Relaxed structures: BaYZn2Ge2

In BaYZn2Ge2, one Zn atom in 12 was replaced by Al, Cu or Ag. All runs used one cell of 36 atoms, in which the atoms and the lattice relaxed.

BaYZn2Ge2 (P63/mmc), relaxed in r2SCAN:
{"group": "P6_3/mmc", "cell": {"a": 4.251, "c": 18.119}, "sites": [["Ba", "2b", 0, 0, 0.25], ["Ge", "4f", "1/3", "2/3", 0.1107], ["Y", "2a", 0, 0, 0], ["Zn", "4f", "1/3", "2/3", 0.6043]]}

BaYZn2Ge2 (P63/mmc), relaxed in PBEsol:
{"group": "P6_3/mmc", "cell": {"a": 4.23, "c": 17.697}, "sites": [["Ba", "2b", 0, 0, 0.25], ["Ge", "4f", "1/3", "2/3", 0.6105], ["Y", "2a", 0, 0, 0], ["Zn", "4f", "1/3", "2/3", 0.1031]]}

Al substituting for Zn in BaYZn2Ge2 (P63/mmc), 1 in 12, relaxed in r2SCAN:
{"group": "P31m", "cell": {"a": 7.364, "c": 18.17}, "sites": [["Al", "1a", 0, 0, 0.8802], ["Ba", "3c", 0, 0.3332, 0.2503], ["Ba", "3c", 0, 0.336, 0.7486], ["Ge", "1a", 0, 0, 0.1127], ["Ge", "1a", 0, 0, 0.3881], ["Ge", "2b", "1/3", "2/3", 0.1134], ["Ge", "2b", "1/3", "2/3", 0.3884], ["Ge", "3c", 0, 0.6645, 0.8939], ["Ge", "3c", 0, 0.6666, 0.608], ["Y", "3c", 0, 0.3304, 0.0024], ["Y", "3c", 0, 0.3323, 0.4994], ["Zn", "1a", 0, 0, 0.6085], ["Zn", "2b", "1/3", "2/3", 0.6038], ["Zn", "2b", "1/3", "2/3", 0.8954], ["Zn", "3c", 0, 0.6659, 0.1039], ["Zn", "3c", 0, 0.6666, 0.3963]]}

Al substituting for Zn in BaYZn2Ge2 (P63/mmc), 1 in 12, relaxed in PBEsol:
{"group": "P31m", "cell": {"a": 7.328, "c": 17.752}, "sites": [["Al", "1a", 0, 0, 0.8788], ["Ba", "3c", 0, 0.3333, 0.2503], ["Ba", "3c", 0, 0.3379, 0.7485], ["Ge", "1a", 0, 0, 0.1136], ["Ge", "1a", 0, 0, 0.3879], ["Ge", "2b", "1/3", "2/3", 0.1143], ["Ge", "2b", "1/3", "2/3", 0.388], ["Ge", "3c", 0, 0.6646, 0.8955], ["Ge", "3c", 0, 0.6667, 0.6071], ["Y", "3c", 0, 0.3303, 0.0024], ["Y", "3c", 0, 0.3322, 0.4992], ["Zn", "1a", 0, 0, 0.6087], ["Zn", "2b", "1/3", "2/3", 0.6032], ["Zn", "2b", "1/3", "2/3", 0.895], ["Zn", "3c", 0, 0.6658, 0.1019], ["Zn", "3c", 0, 0.6665, 0.3984]]}

Cu substituting for Zn in BaYZn2Ge2 (P63/mmc), 1 in 12, spin-polarized, relaxed in r2SCAN:
{"group": "P31m", "cell": {"a": 7.383, "c": 17.931}, "sites": [["Ba", "3c", 0, 0.6668, 0.7511], ["Ba", "3c", 0, 0.6694, 0.247], ["Cu", "1a", 0, 0, 0.1024], ["Ge", "1a", 0, 0, 0.6058], ["Ge", "1a", 0, 0, 0.8935], ["Ge", "2b", "1/3", "2/3", 0.6057], ["Ge", "2b", "1/3", "2/3", 0.8951], ["Ge", "3c", 0, 0.3295, 0.1106], ["Ge", "3c", 0, 0.3335, 0.3867], ["Y", "3c", 0, 0.6665, 0.4992], ["Y", "3c", 0, 0.6702, 0.003], ["Zn", "1a", 0, 0, 0.3977], ["Zn", "2b", "1/3", "2/3", 0.1029], ["Zn", "2b", "1/3", "2/3", 0.3966], ["Zn", "3c", 0, 0.3334, 0.6089], ["Zn", "3c", 0, 0.3337, 0.8935]]}

Cu substituting for Zn in BaYZn2Ge2 (P63/mmc), 1 in 12, spin-polarized, relaxed in PBEsol:
{"group": "P31m", "cell": {"a": 7.339, "c": 17.535}, "sites": [["Ba", "3c", 0, 0.3298, 0.7527], ["Ba", "3c", 0, 0.3333, 0.2486], ["Cu", "1a", 0, 0, 0.8986], ["Ge", "1a", 0, 0, 0.1095], ["Ge", "1a", 0, 0, 0.3895], ["Ge", "2b", "1/3", "2/3", 0.1091], ["Ge", "2b", "1/3", "2/3", 0.3894], ["Ge", "3c", 0, 0.6666, 0.6122], ["Ge", "3c", 0, 0.6706, 0.892], ["Y", "3c", 0, 0.3312, 0.9972], ["Y", "3c", 0, 0.3338, 0.5006], ["Zn", "1a", 0, 0, 0.6025], ["Zn", "2b", "1/3", "2/3", 0.6045], ["Zn", "2b", "1/3", "2/3", 0.8965], ["Zn", "3c", 0, 0.6664, 0.1004], ["Zn", "3c", 0, 0.6667, 0.3965]]}

Ag substituting for Zn in BaYZn2Ge2 (P63/mmc), 1 in 12, relaxed in r2SCAN:
{"group": "P31m", "cell": {"a": 7.412, "c": 17.957}, "sites": [["Ag", "1a", 0, 0, 0.8943], ["Ba", "3c", 0, 0.33, 0.7521], ["Ba", "3c", 0, 0.3335, 0.2492], ["Ge", "1a", 0, 0, 0.1102], ["Ge", "1a", 0, 0, 0.3889], ["Ge", "2b", "1/3", "2/3", 0.1106], ["Ge", "2b", "1/3", "2/3", 0.3891], ["Ge", "3c", 0, 0.6551, 0.8914], ["Ge", "3c", 0, 0.6664, 0.6122], ["Y", "3c", 0, 0.3333, 0.5005], ["Y", "3c", 0, 0.3343, 0.9983], ["Zn", "1a", 0, 0, 0.6036], ["Zn", "2b", "1/3", "2/3", 0.6044], ["Zn", "2b", "1/3", "2/3", 0.8953], ["Zn", "3c", 0, 0.6666, 0.3961], ["Zn", "3c", 0, 0.6672, 0.1016]]}

Ag substituting for Zn in BaYZn2Ge2 (P63/mmc), 1 in 12, relaxed in PBEsol:
{"group": "P31m", "cell": {"a": 7.378, "c": 17.513}, "sites": [["Ag", "1a", 0, 0, 0.8948], ["Ba", "3c", 0, 0.3299, 0.7518], ["Ba", "3c", 0, 0.3332, 0.2491], ["Ge", "1a", 0, 0, 0.1101], ["Ge", "1a", 0, 0, 0.3887], ["Ge", "2b", "1/3", "2/3", 0.1112], ["Ge", "2b", "1/3", "2/3", 0.389], ["Ge", "3c", 0, 0.6563, 0.8926], ["Ge", "3c", 0, 0.6665, 0.6117], ["Y", "3c", 0, 0.3334, 0.5003], ["Y", "3c", 0, 0.3339, 0.9986], ["Zn", "1a", 0, 0, 0.6021], ["Zn", "2b", "1/3", "2/3", 0.6034], ["Zn", "2b", "1/3", "2/3", 0.8959], ["Zn", "3c", 0, 0.6667, 0.3979], ["Zn", "3c", 0, 0.6668, 0.0998]]}
